Relaxed structures from a DFT study of Ca in place of Hf paired with a vacancy of O at the 180° domain wall on (010) in polar orthorhombic (Pca21) Hf0.5Zr0.5O2

They can include metastable forms and reference structures, such as a clean host or a free molecule. Learned potentials proposed many of the starting structures, and made any amorphous part.

The defect with the wall at one place (CaHf27O111Zr28), relaxed in r2SCAN+rVV10:
167
Lattice="5.0629 5.2509 0 -5.0629 5.2509 0 0.001 0.0001 35.2089" pbc="T T T"
O -1.222 1.374 0.226
O -3.77 6.503 0.229
O 1.293 6.503 0.229
O -1.222 6.625 0.226
Hf 0.075 2.805 1.146
Hf 0.075 8.056 1.146
Zr -2.458 5.074 1.151
Zr 2.605 5.074 1.151
O -3.106 3.271 2.103
O 1.956 3.271 2.103
O -0.565 4.559 2.132
O -0.565 9.81 2.132
O -0.545 1.934 2.877
O -3.088 5.9 2.901
O 1.975 5.9 2.901
O -0.545 7.185 2.876
Hf 0.11 0.174 3.844
Hf 0.111 5.425 3.844
Zr -2.42 7.707 3.837
Zr 2.642 7.707 3.837
O -1.147 3.862 4.81
O -3.693 4.017 4.807
O 1.369 4.017 4.807
O -1.147 9.112 4.81
O -1.143 1.234 5.22
O -1.143 6.484 5.22
O -3.69 6.645 5.222
O 1.373 6.645 5.223
Hf 0.113 2.8 6.168
Zr -2.419 5.086 6.176
Zr 2.645 5.086 6.177
Hf 0.113 8.049 6.171
O -3.104 3.293 7.148
O 1.957 3.294 7.149
O -0.562 4.543 7.177
O -0.559 9.796 7.174
O -0.554 1.919 7.877
O -3.096 5.92 7.904
O 1.97 5.917 7.906
O -0.552 7.171 7.878
Hf 0.127 0.179 8.867
Hf 0.128 5.423 8.87
Zr -2.405 7.715 8.861
Zr 2.664 7.714 8.858
O -1.124 3.854 9.839
O -3.671 4.026 9.833
O 1.389 4.025 9.84
O -1.127 9.118 9.832
O -1.121 1.24 10.249
O -1.122 6.49 10.239
O -3.67 6.654 10.242
O 1.396 6.654 10.243
Hf 0.133 2.8 11.212
Zr -2.395 5.09 11.2
Zr 2.667 5.093 11.205
Hf 0.141 8.069 11.179
O -3.083 3.295 12.182
O 1.988 3.294 12.168
O -0.519 4.56 12.181
O -0.519 9.816 12.185
O -0.536 1.932 12.95
O -3.081 5.904 12.92
O 2 5.929 12.936
O -0.536 7.178 12.887
Hf 0.13 0.173 13.914
Hf 0.132 5.477 13.878
Zr -2.363 7.7 13.864
Zr 2.652 7.727 13.909
O -1.119 3.933 14.803
O 1.389 4.025 14.825
O -1.142 9.141 14.79
O -3.674 4.03 14.895
O -3.643 6.658 15.23
O -1.108 6.497 15.297
O 1.4 6.658 15.261
O -1.098 1.331 15.394
Hf 0.213 2.906 16.031
Zr -2.413 5.081 16.287
Zr 2.67 5.085 16.298
Hf 0.117 8.07 16.263
O -0.641 9.781 17.121
O 1.872 3.322 17.238
O -3.131 3.313 17.276
O -0.596 4.343 17.293
O -3.043 6.007 17.908
O 2.018 5.959 18.01
O -0.507 7.146 17.971
Ca -4.965 5.318 19
Hf 0.071 5.385 18.981
Zr -2.445 7.684 18.998
Zr 2.438 7.753 19.118
O -1.185 3.848 19.875
O 1.326 4.008 19.924
O -3.716 3.921 20.067
O -1.244 8.989 20.063
O -1.259 1.359 20.294
O -1.184 6.414 20.321
O 1.265 6.575 20.394
O -3.679 6.675 20.403
Hf 0.065 2.777 21.298
Zr -2.473 5.081 21.349
Zr 2.627 5.068 21.313
Hf 0.04 8.017 21.369
O -3.146 3.264 22.328
O 1.911 3.3 22.307
O -0.604 4.543 22.285
O -0.58 9.819 22.305
O -0.595 1.918 23.038
O -3.141 5.888 23.089
O 1.921 5.886 23.068
O -0.631 7.157 23.062
Hf 0.05 0.171 24.034
Hf 0.051 5.405 24.016
Zr -2.501 7.696 24.023
Zr 2.583 7.683 24.024
O 1.27 3.875 24.973
O -1.239 3.984 24.959
O 3.819 3.986 24.958
O 1.274 9.122 24.97
O 1.3 1.367 25.413
O -1.212 6.49 25.414
O 3.855 6.491 25.417
O 1.3 6.609 25.403
Hf 0.009 2.797 26.34
Zr -2.518 5.066 26.337
Zr 2.543 5.066 26.341
Hf 0.008 8.042 26.33
O -1.868 3.262 27.287
O 0.654 4.551 27.321
O -1.869 8.512 27.286
O 0.651 9.802 27.317
O 0.642 1.929 28.068
O -1.879 5.888 28.092
O 3.186 5.889 28.091
O 0.644 7.178 28.062
Hf -0.002 0.166 29.032
Hf -0.004 5.419 29.034
Zr -2.534 7.696 29.026
Zr 2.528 7.696 29.026
O 1.261 3.858 29.99
O -1.256 4.002 29.987
O 3.807 4.002 29.986
O 1.261 9.109 29.99
O -1.26 1.379 30.413
O -3.806 6.482 30.411
O 1.257 6.483 30.41
O -1.259 6.63 30.414
Hf 0.003 2.793 31.353
Zr -2.529 5.075 31.36
Zr 2.534 5.075 31.36
Hf 0.002 8.045 31.354
O -1.864 3.27 32.31
O 0.653 4.554 32.334
O -1.864 8.522 32.31
O 0.654 9.805 32.334
O 0.666 1.934 33.083
O -1.857 5.89 33.112
O 3.206 5.89 33.112
O 0.666 7.185 33.083
Zr -2.502 7.697 34.047
Zr 2.561 7.697 34.047
Hf 0.028 0.178 34.052
Hf 0.028 5.429 34.052
O -1.193 3.879 34.985
O -3.74 3.998 34.986
O 1.323 3.997 34.986
O -1.193 9.13 34.985
